Relaxed structures from a DFT study of interstitial O at the (111) twin boundary in MnP-type NiSi

They can include metastable forms and reference structures, such as a clean host or a free molecule. Learned potentials proposed many of the starting structures, and made any amorphous part.

A periodic cell (Ni120OSi120), relaxed in r2SCAN with the first 42 atoms held:
241
Lattice="10.3848 6.2326 0 -7.9396 6.2326 0 0 0 25.4229" pbc="T T T"
Ni 0.103 1.314 0
Ni -0.793 5.013 0
Ni 5.316 5.013 0
Ni -1.729 7.547 0
Ni 4.38 7.547 0
Ni 3.484 11.246 0
Si -4.029 7.242 1.133
Si 2.079 7.241 1.133
Si 8.188 7.241 1.133
Ni 2.18 2.553 1.3
Si -0.035 3.245 1.3
Si -2.482 4.264 1.333
Si 3.626 4.264 1.333
Ni 0.349 8.785 1.3
Ni 6.457 8.785 1.3
Si -1.867 9.478 1.3
Si 4.241 9.478 1.3
Si 1.794 10.497 1.333
Ni -4.705 5.041 1.553
Ni 1.403 5.041 1.553
Ni 7.512 5.041 1.553
Si -6.441 6.582 1.653
Si -0.333 6.581 1.653
Si 5.776 6.581 1.653
Si -6.441 6.582 23.769
Si -0.333 6.581 23.769
Si 5.776 6.581 23.769
Ni -4.705 5.041 23.87
Ni 1.403 5.041 23.87
Ni 7.512 5.041 23.87
Ni 2.18 2.553 24.123
Si -0.035 3.245 24.123
Si -2.482 4.264 24.09
Si 3.626 4.264 24.09
Ni 0.349 8.785 24.123
Ni 6.457 8.785 24.123
Si -1.867 9.478 24.123
Si 4.241 9.478 24.123
Si 1.794 10.497 24.09
Si -4.029 7.242 24.29
Si 2.079 7.241 24.29
Si 8.188 7.241 24.29
Ni -2.555 6.245 2.483
Ni 3.555 6.246 2.479
Ni 9.661 6.244 2.483
Ni -1.698 2.524 2.755
Ni -3.528 8.757 2.754
Ni 2.579 8.757 2.752
Si 2.134 2.167 3.495
Si 0.305 8.405 3.499
Si 6.415 8.402 3.5
Ni 0.424 3.69 3.663
Ni -1.405 9.924 3.669
Ni 4.702 9.923 3.662
Si -4.288 5.471 3.804
Si 1.817 5.476 3.8
Si 7.927 5.476 3.807
Si -1.824 4.495 3.884
Si 4.284 4.497 3.878
Si 2.449 10.725 3.882
Ni -6.522 6.234 3.993
Ni -0.415 6.239 3.997
Ni 5.695 6.238 3.997
Si -0.305 1.529 4.241
Si -2.135 7.764 4.244
Si 3.973 7.763 4.237
Ni -4.391 7.469 4.977
Ni 1.716 7.473 4.981
Ni 7.826 7.473 4.987
Ni -3.54 3.731 5.235
Ni 2.564 3.73 5.22
Ni 0.734 9.965 5.238
Si 0.306 3.426 5.946
Si 4.584 9.65 5.943
Si -1.521 9.658 5.954
Ni -1.401 4.957 6.167
Ni 4.71 4.956 6.159
Ni 2.877 11.182 6.162
Si -6.114 6.713 6.298
Si -0.008 6.725 6.309
Si 6.107 6.717 6.311
Si -3.655 5.722 6.381
Si 2.448 5.719 6.365
Si 8.564 5.722 6.389
Ni -0.427 1.255 6.527
Ni -2.263 7.488 6.532
Ni 3.848 7.485 6.518
Si -2.133 2.786 6.744
Si 3.971 2.787 6.717
Si 2.139 9.013 6.744
Ni 1.71 2.47 7.446
Ni -0.12 8.712 7.468
Ni 5.994 8.709 7.451
Ni -5.375 4.959 7.698
Ni 0.728 4.97 7.701
Ni 6.843 4.97 7.714
Si 4.586 4.664 8.441
Si 2.754 10.911 8.447
Si -1.521 4.675 8.454
Ni -3.247 6.197 8.694
Ni 2.864 6.202 8.65
Ni 8.973 6.203 8.703
Si -0.002 1.718 8.811
Si -1.829 7.938 8.818
Si 4.28 7.941 8.799
Si -5.492 6.949 8.864
Si 0.638 6.966 8.892
Si 6.744 6.97 8.892
Ni -2.247 2.516 9.027
Ni 3.854 2.493 8.988
Ni 2.026 8.751 9.03
Si -3.963 4.033 9.192
Si 2.146 4.029 9.175
Si 0.313 10.272 9.207
Ni -0.124 3.689 9.946
Ni 5.986 3.678 9.938
Ni 4.149 9.913 9.93
Ni -7.221 6.196 10.21
Ni -1.095 6.192 10.212
Ni 5.007 6.19 10.19
Si -3.331 5.85 11.039
Si 2.789 5.887 10.96
Si 8.877 5.876 11.052
Ni -5.094 7.358 11.108
Ni 1.053 7.413 11.157
Ni 7.146 7.412 11.161
Si 4.313 2.816 11.292
Si 4.93 8.177 11.347
Si 0.648 1.948 11.371
Si -1.799 2.977 11.397
Ni -4.016 3.658 11.401
Ni 2.088 3.663 11.386
Si -1.165 8.172 11.377
Si 2.467 9.265 11.388
Ni 0.257 9.906 11.415
Si -5.758 5.183 11.574
Si 0.4 5.218 11.551
Si 6.473 5.216 11.588
Ni 4.257 4.698 12.353
Ni -1.046 1.219 12.703
Ni -1.938 4.91 12.692
Ni -2.865 7.411 12.698
Ni 3.2 7.592 12.669
Ni 2.35 11.177 12.706
O 3.905 6.052 13.739
Si -5.734 5.237 13.844
Si 0.271 5.184 13.803
Si 6.545 5.213 13.874
Si 0.639 1.946 14.045
Si -1.78 2.99 14.007
Si 4.302 2.989 13.952
Ni -3.969 3.728 14.008
Ni 2.057 3.663 14.041
Si -1.212 8.216 14.047
Si 4.972 8.291 14.035
Si 2.482 9.266 14.034
Ni 0.286 9.909 14.03
Ni 0.998 7.45 14.242
Ni 7.148 7.437 14.222
Ni -5.068 7.428 14.275
Si -3.315 5.907 14.381
Si 8.913 5.899 14.379
Si 2.502 5.854 14.576
Ni -7.199 6.216 15.221
Ni -1.095 6.239 15.222
Ni 5.127 6.292 15.317
Ni -0.13 3.699 15.481
Ni 5.964 3.715 15.454
Ni 4.163 9.962 15.489
Si -3.945 4.067 16.224
Si 0.308 10.288 16.228
Si 2.16 4.036 16.254
Ni -2.231 2.547 16.389
Ni 3.866 2.542 16.391
Ni 2.029 8.771 16.381
Si -5.461 6.985 16.536
Si 0.621 7.006 16.548
Si 0.013 1.735 16.615
Si 6.787 7.008 16.569
Si -1.832 7.992 16.611
Si 4.281 7.991 16.634
Ni -3.232 6.233 16.724
Ni 8.99 6.221 16.728
Ni 2.86 6.237 16.785
Si -1.511 4.707 16.972
Si 4.599 4.707 16.968
Si 2.764 10.926 16.977
Ni -5.361 4.988 17.719
Ni 0.739 4.998 17.718
Ni 6.859 4.986 17.727
Ni 1.727 2.492 17.974
Ni -0.109 8.733 17.974
Ni 6.006 8.743 17.977
Si -2.12 2.807 18.682
Si 3.984 2.804 18.679
Si 2.148 9.03 18.677
Ni -0.416 1.27 18.896
Ni -2.253 7.507 18.894
Ni 3.855 7.506 18.911
Si -3.64 5.739 19.037
Si 8.574 5.741 19.043
Si 2.457 5.734 19.069
Si -6.1 6.732 19.116
Si 0.002 6.741 19.125
Si 6.11 6.742 19.114
Ni -1.387 4.974 19.259
Ni 4.717 4.973 19.257
Ni 2.886 11.2 19.256
Si 0.32 3.444 19.475
Si -1.519 9.674 19.479
Si 4.59 9.673 19.481
Ni -3.535 3.746 20.188
Ni 2.58 3.74 20.2
Ni 0.742 9.979 20.186
Ni -4.382 7.484 20.443
Ni 1.725 7.489 20.448
Ni 7.832 7.487 20.44
Si -0.297 1.541 21.182
Si -2.128 7.773 21.18
Si 3.98 7.775 21.189
Ni -6.516 6.245 21.424
Ni -0.408 6.245 21.43
Ni 5.701 6.248 21.424
Si -1.82 4.502 21.54
Si 4.293 4.505 21.544
Si 2.457 10.734 21.54
Si -4.284 5.483 21.618
Si 1.823 5.484 21.623
Si 7.932 5.485 21.619
Ni 0.43 3.699 21.761
Ni -1.401 9.933 21.761
Ni 4.707 9.934 21.763
Si 2.139 2.176 21.925
Si 0.308 8.413 21.925
Si 6.419 8.413 21.924
Ni -1.695 2.528 22.668
Ni -3.527 8.762 22.668
Ni 2.581 8.763 22.671
Ni -2.552 6.25 22.94
Ni 9.666 6.249 22.942
Ni 3.559 6.25 22.945

A periodic cell (Ni120OSi120), relaxed in r2SCAN with the first 42 atoms held:
241
Lattice="10.3848 6.2326 0 -7.9396 6.2326 0 0 0 25.4229" pbc="T T T"
Ni 0.103 1.314 0
Ni -0.793 5.013 0
Ni 5.316 5.013 0
Ni -1.729 7.547 0
Ni 4.38 7.547 0
Ni 3.484 11.246 0
Si -4.029 7.242 1.133
Si 2.079 7.241 1.133
Si 8.188 7.241 1.133
Ni 2.18 2.553 1.3
Si -0.035 3.245 1.3
Si -2.482 4.264 1.333
Si 3.626 4.264 1.333
Ni 0.349 8.785 1.3
Ni 6.457 8.785 1.3
Si -1.867 9.478 1.3
Si 4.241 9.478 1.3
Si 1.794 10.497 1.333
Ni -4.705 5.041 1.553
Ni 1.403 5.041 1.553
Ni 7.512 5.041 1.553
Si -6.441 6.582 1.653
Si -0.333 6.581 1.653
Si 5.776 6.581 1.653
Si -6.441 6.582 23.769
Si -0.333 6.581 23.769
Si 5.776 6.581 23.769
Ni -4.705 5.041 23.87
Ni 1.403 5.041 23.87
Ni 7.512 5.041 23.87
Ni 2.18 2.553 24.123
Si -0.035 3.245 24.123
Si -2.482 4.264 24.09
Si 3.626 4.264 24.09
Ni 0.349 8.785 24.123
Ni 6.457 8.785 24.123
Si -1.867 9.478 24.123
Si 4.241 9.478 24.123
Si 1.794 10.497 24.09
Si -4.029 7.242 24.29
Si 2.079 7.241 24.29
Si 8.188 7.241 24.29
Ni -2.551 6.245 2.48
Ni 3.558 6.245 2.477
Ni 9.662 6.24 2.482
Ni -1.694 2.523 2.752
Ni -3.523 8.754 2.755
Ni 2.583 8.752 2.751
Si 2.143 2.158 3.491
Si 0.316 8.397 3.5
Si 6.423 8.396 3.497
Ni 0.435 3.686 3.653
Ni -1.397 9.915 3.668
Ni 4.709 9.915 3.655
Si -4.281 5.462 3.799
Si 1.827 5.471 3.8
Si 7.936 5.462 3.806
Si -1.815 4.495 3.878
Si 4.294 4.495 3.869
Si 2.455 10.717 3.881
Ni -6.516 6.222 3.988
Ni -0.404 6.235 3.998
Ni 5.708 6.232 3.988
Si -0.292 1.527 4.227
Si -2.126 7.758 4.243
Si 3.979 7.755 4.232
Ni -4.38 7.459 4.969
Ni 1.728 7.46 4.985
Ni 7.843 7.463 4.973
Ni -3.527 3.727 5.223
Ni 2.577 3.724 5.207
Ni 0.747 9.951 5.24
Si 0.318 3.421 5.93
Si 4.592 9.642 5.931
Si -1.501 9.65 5.959
Ni 4.724 4.947 6.147
Ni -1.389 4.952 6.161
Ni 2.883 11.16 6.165
Si -6.1 6.684 6.284
Si 0.011 6.709 6.314
Si 6.119 6.711 6.291
Si -3.64 5.711 6.379
Si 2.471 5.701 6.387
Si 8.572 5.711 6.383
Ni -0.412 1.243 6.506
Ni -2.249 7.476 6.532
Ni 3.859 7.468 6.516
Si -2.111 2.786 6.726
Si 3.992 2.784 6.69
Si 2.149 8.988 6.751
Ni 1.731 2.449 7.403
Ni 6.022 8.721 7.418
Ni -0.102 8.69 7.473
Ni -5.353 4.936 7.694
Ni 0.745 4.951 7.694
Ni 6.86 4.961 7.723
Si 4.592 4.63 8.428
Si 2.784 10.853 8.444
Si -1.502 4.687 8.454
Ni 2.883 6.141 8.748
Ni -3.235 6.184 8.704
Ni 9.018 6.176 8.682
Si 0.027 1.704 8.777
Si -5.47 6.937 8.832
Si 6.828 7.003 8.8
Si -1.804 7.919 8.823
Si 4.309 7.928 8.77
Ni 3.873 2.475 8.948
Si 0.641 6.932 8.904
Ni -2.204 2.525 9.009
Ni 2.055 8.708 9.051
Si 2.094 3.944 9.174
Si -3.947 4.013 9.202
Si 0.353 10.251 9.208
Ni -0.144 3.663 9.944
Ni 6.033 3.675 9.924
Ni 4.172 9.868 9.949
Ni 5.155 6.199 10.035
Ni -7.188 6.152 10.152
Ni -1.108 6.201 10.248
Si 3.019 5.947 11.039
Si 8.928 5.87 11.049
Si -3.343 5.845 11.063
Ni -5.086 7.364 11.07
Ni 7.186 7.405 11.103
Si 4.304 2.875 11.175
Ni 1.11 7.338 11.159
Si 0.559 1.82 11.345
Si -1.818 2.998 11.412
Ni 1.857 3.522 11.432
Ni -4.033 3.626 11.41
Si 4.947 8.082 11.361
Si -1.142 8.191 11.399
Si 2.523 9.192 11.428
Ni 0.323 9.882 11.424
Si 6.541 5.224 11.549
Si -5.751 5.175 11.571
Si 0.35 5.192 11.585
O 3.579 4.393 11.668
Ni -1.089 1.227 12.733
Ni -1.939 4.949 12.715
Ni -2.931 7.531 12.682
Ni 2.353 11.15 12.718
Ni 3.254 7.434 12.759
Ni 4.365 5.008 13.325
Si -5.746 5.23 13.844
Si 0.372 5.234 13.854
Si 6.569 5.296 13.866
Si 0.645 1.991 14.02
Si -1.784 3.025 14.031
Ni -4.003 3.703 14.019
Si -1.193 8.225 14.022
Si 2.501 9.23 14.028
Ni 0.286 9.927 14.032
Ni 2.08 3.697 14.1
Si 4.954 8.203 14.054
Si 4.28 2.907 14.16
Ni -5.097 7.419 14.319
Ni 1.025 7.451 14.272
Ni 7.182 7.46 14.316
Si -3.326 5.918 14.361
Si 8.92 5.896 14.392
Si 2.736 5.946 14.507
Ni -7.209 6.239 15.212
Ni -1.1 6.243 15.205
Ni 5.054 6.257 15.29
Ni -0.129 3.724 15.494
Ni 5.963 3.741 15.463
Ni 4.158 9.947 15.484
Si -3.959 4.072 16.226
Si 0.309 10.305 16.23
Si 2.154 4.064 16.284
Ni -2.235 2.564 16.407
Ni 2.02 8.786 16.389
Ni 3.866 2.522 16.468
Si 0.632 6.998 16.536
Si 0.01 1.755 16.618
Si -5.486 6.986 16.563
Si 6.765 7.019 16.573
Si -1.83 7.989 16.592
Si 4.286 7.989 16.637
Ni -3.245 6.236 16.722
Ni 8.989 6.238 16.731
Ni 2.865 6.247 16.788
Si -1.52 4.722 16.974
Si 4.582 4.703 17.004
Si 2.766 10.94 16.971
Ni -5.371 4.989 17.726
Ni 0.727 5.005 17.738
Ni 6.843 5.003 17.715
Ni 1.714 2.5 17.995
Ni -0.121 8.741 17.958
Ni 6.003 8.752 17.986
Si -2.124 2.819 18.689
Si 3.973 2.82 18.727
Si 2.139 9.037 18.677
Ni -0.425 1.281 18.902
Ni -2.265 7.519 18.885
Ni 3.849 7.514 18.911
Si -3.651 5.748 19.04
Si 8.565 5.749 19.039
Si 2.451 5.748 19.07
Si -6.112 6.736 19.13
Si -0.009 6.758 19.123
Si 6.105 6.751 19.122
Ni -1.4 4.989 19.262
Ni 4.713 4.986 19.282
Ni 2.875 11.207 19.259
Si 0.302 3.453 19.488
Si -1.52 9.685 19.474
Si 4.58 9.68 19.485
Ni -3.541 3.755 20.19
Ni 2.559 3.755 20.211
Ni 0.735 9.986 20.185
Ni 1.719 7.496 20.449
Ni 7.828 7.494 20.441
Ni -4.39 7.488 20.451
Si -0.302 1.542 21.187
Si -2.135 7.777 21.178
Si 3.977 7.778 21.19
Ni -6.522 6.246 21.431
Ni -0.416 6.254 21.427
Ni 5.698 6.251 21.43
Si -1.822 4.506 21.541
Si 2.452 10.735 21.54
Si 4.285 4.507 21.553
Si -4.288 5.487 21.622
Si 1.815 5.496 21.63
Si 7.928 5.491 21.619
Ni 0.426 3.704 21.768
Ni -1.404 9.938 21.759
Ni 4.703 9.937 21.766
Si 2.133 2.18 21.93
Si 0.303 8.42 21.925
Si 6.415 8.418 21.925
Ni -1.698 2.531 22.67
Ni -3.527 8.763 22.672
Ni 2.578 8.764 22.672
Ni 9.665 6.25 22.944
Ni -2.552 6.251 22.944
Ni 3.559 6.254 22.948

A periodic cell (Ni120OSi120), relaxed in r2SCAN with the first 42 atoms held:
241
Lattice="10.3848 6.2326 0 -7.9396 6.2326 0 0 0 25.4229" pbc="T T T"
Ni 0.103 1.314 0
Ni -0.793 5.013 0
Ni 5.316 5.013 0
Ni -1.729 7.547 0
Ni 4.38 7.547 0
Ni 3.484 11.246 0
Si -4.029 7.242 1.133
Si 2.079 7.241 1.133
Si 8.188 7.241 1.133
Ni 2.18 2.553 1.3
Si -0.035 3.245 1.3
Si -2.482 4.264 1.333
Si 3.626 4.264 1.333
Ni 0.349 8.785 1.3
Ni 6.457 8.785 1.3
Si -1.867 9.478 1.3
Si 4.241 9.478 1.3
Si 1.794 10.497 1.333
Ni -4.705 5.041 1.553
Ni 1.403 5.041 1.553
Ni 7.512 5.041 1.553
Si -6.441 6.582 1.653
Si -0.333 6.581 1.653
Si 5.776 6.581 1.653
Si -6.441 6.582 23.769
Si -0.333 6.581 23.769
Si 5.776 6.581 23.769
Ni -4.705 5.041 23.87
Ni 1.403 5.041 23.87
Ni 7.512 5.041 23.87
Ni 2.18 2.553 24.123
Si -0.035 3.245 24.123
Si -2.482 4.264 24.09
Si 3.626 4.264 24.09
Ni 0.349 8.785 24.123
Ni 6.457 8.785 24.123
Si -1.867 9.478 24.123
Si 4.241 9.478 24.123
Si 1.794 10.497 24.09
Si -4.029 7.242 24.29
Si 2.079 7.241 24.29
Si 8.188 7.241 24.29
Ni 3.551 6.248 2.482
Ni 9.659 6.25 2.484
Ni -2.556 6.25 2.481
Ni -1.702 2.53 2.754
Ni -3.535 8.763 2.751
Ni 2.572 8.764 2.753
Si 2.125 2.185 3.498
Si 0.296 8.419 3.501
Si 6.401 8.413 3.496
Ni 0.416 3.703 3.669
Ni -1.417 9.937 3.666
Ni 4.691 9.935 3.66
Si -4.302 5.491 3.798
Si 1.809 5.491 3.805
Si 7.916 5.49 3.804
Si -1.833 4.504 3.882
Si 4.271 4.499 3.885
Si 2.441 10.736 3.885
Ni -0.423 6.25 3.996
Ni 5.682 6.246 3.993
Ni -6.534 6.251 3.995
Si -2.144 7.775 4.24
Si 3.96 7.773 4.24
Si -0.315 1.542 4.251
Ni -4.404 7.492 4.977
Ni 1.702 7.49 4.988
Ni 7.811 7.489 4.981
Ni 2.548 3.75 5.237
Ni -3.562 3.75 5.221
Ni 0.715 9.988 5.238
Si -1.549 9.677 5.947
Si 4.558 9.686 5.939
Si 0.289 3.455 5.955
Ni -1.42 4.982 6.164
Ni 4.685 4.973 6.165
Ni 2.854 11.219 6.164
Si -0.028 6.749 6.308
Si 6.082 6.737 6.296
Si -6.14 6.761 6.302
Si -3.682 5.742 6.363
Si 2.429 5.741 6.387
Si 8.545 5.748 6.392
Ni -0.455 1.288 6.541
Ni -2.284 7.51 6.522
Ni 3.825 7.51 6.523
Si -2.16 2.815 6.727
Si 3.944 2.8 6.749
Si 2.121 9.047 6.741
Ni 5.963 8.733 7.435
Ni 1.683 2.511 7.471
Ni -0.143 8.742 7.457
Ni -5.415 5.007 7.692
Ni 0.703 5.002 7.721
Ni 6.819 4.99 7.703
Si 4.559 4.7 8.447
Si -1.559 4.708 8.45
Si 2.721 10.955 8.45
Ni -3.282 6.241 8.651
Ni 2.844 6.231 8.69
Ni 8.939 6.246 8.712
Si -0.04 1.778 8.831
Si -1.864 7.981 8.804
Si 4.248 7.984 8.798
Si -5.516 7.004 8.893
Si 0.606 7.007 8.875
Si 6.701 6.991 8.862
Ni -2.287 2.539 9.001
Ni 3.817 2.55 9.041
Ni 2.006 8.793 9.016
Si -4.006 4.06 9.157
Si 2.098 4.066 9.217
Si 0.289 10.307 9.203
Ni 5.954 3.716 9.937
Ni 4.111 9.953 9.935
Ni -0.196 3.746 9.996
Ni -1.143 6.241 10.205
Ni 4.976 6.229 10.195
Ni -7.26 6.255 10.207
Si -3.451 5.961 10.929
Si 2.789 5.914 11.033
Si 8.862 5.924 11.078
Ni 7.091 7.414 11.108
Ni 1.043 7.49 11.095
Ni -5.141 7.466 11.178
Si 0.59 2.004 11.394
Si -1.909 2.94 11.352
Si 4.29 3.001 11.4
Ni -4.117 3.699 11.356
Ni 2.072 3.709 11.424
Si -1.194 8.219 11.373
Si 4.879 8.2 11.365
Si 2.462 9.255 11.412
Ni 0.242 9.941 11.409
Si 0.424 5.347 11.513
Si -5.818 5.248 11.562
Si 6.437 5.231 11.57
Ni -2.186 4.944 12.367
Ni 4.164 4.919 12.707
Ni -2.888 7.453 12.681
Ni 3.209 7.455 12.715
Ni 2.319 11.174 12.724
Ni -1.081 1.293 12.763
Si -5.759 5.2 13.822
Si 0.579 5.183 13.78
Si 6.482 5.194 13.838
O -1.044 4.562 13.93
Si 4.365 2.974 14.001
Ni -4 3.676 13.966
Si -1.169 8.119 14.045
Si 4.938 8.177 14.032
Si 2.482 9.212 14.03
Ni 0.266 9.874 14.004
Si 0.665 1.939 14.1
Ni 2.162 3.642 14.089
Si -1.786 2.974 14.153
Ni -5.076 7.417 14.234
Si -3.381 5.901 14.301
Ni 1.056 7.367 14.295
Ni 7.155 7.4 14.288
Si 2.878 5.891 14.422
Si 8.886 5.864 14.38
Ni -7.203 6.158 15.21
Ni 5.058 6.206 15.231
Ni -1.014 6.196 15.34
Ni 6.025 3.66 15.465
Ni 4.184 9.911 15.459
Ni 0.073 3.564 15.731
Si -3.899 4.021 16.179
Si 0.351 10.237 16.214
Si 2.237 4.066 16.28
Ni -2.184 2.504 16.437
Ni 3.897 2.51 16.37
Ni 2.078 8.735 16.406
Si -5.43 6.95 16.5
Si 0.712 6.96 16.573
Si 6.785 6.962 16.552
Si -1.796 7.94 16.62
Si 4.336 7.963 16.617
Si 0.047 1.597 16.662
Ni -3.204 6.178 16.684
Ni 8.987 6.155 16.744
Ni 2.943 6.211 16.76
Si -1.475 4.647 17.049
Si 4.659 4.664 16.97
Si 2.799 10.882 16.976
Ni 6.887 4.949 17.717
Ni -5.317 4.956 17.683
Ni 0.783 4.984 17.751
Ni 1.739 2.466 17.958
Ni -0.081 8.698 17.973
Ni 6.047 8.709 17.968
Si -2.096 2.777 18.726
Si 3.996 2.774 18.667
Si 2.179 9.012 18.692
Ni -0.4 1.227 18.925
Ni -2.232 7.478 18.892
Ni 3.892 7.486 18.901
Si -3.616 5.712 19.021
Si 2.493 5.732 19.065
Si 8.589 5.703 19.058
Si -6.075 6.703 19.094
Si 0.024 6.718 19.135
Si 6.141 6.712 19.115
Ni 4.744 4.948 19.255
Ni -1.365 4.951 19.304
Ni 2.914 11.177 19.261
Si 0.342 3.409 19.484
Si -1.497 9.645 19.473
Si 4.625 9.654 19.465
Ni -3.522 3.731 20.2
Ni 2.595 3.728 20.185
Ni 0.761 9.951 20.196
Ni -4.369 7.463 20.43
Ni 1.743 7.476 20.453
Ni 7.848 7.46 20.456
Si -0.285 1.529 21.201
Si -2.12 7.758 21.18
Si 3.995 7.767 21.185
Ni -6.504 6.236 21.418
Ni -0.395 6.233 21.437
Ni 5.712 6.234 21.426
Si 4.3 4.495 21.541
Si 2.47 10.728 21.544
Si -1.812 4.494 21.561
Si -4.274 5.474 21.616
Si 1.836 5.47 21.621
Si 7.943 5.46 21.624
Ni 0.446 3.685 21.768
Ni -1.395 9.917 21.757
Ni 4.718 9.925 21.756
Si 2.158 2.165 21.919
Si 0.316 8.397 21.929
Si 6.427 8.4 21.927
Ni -1.689 2.521 22.675
Ni -3.52 8.755 22.666
Ni 2.589 8.756 22.668
Ni -2.55 6.248 22.943
Ni 3.562 6.246 22.943
Ni 9.67 6.244 22.947
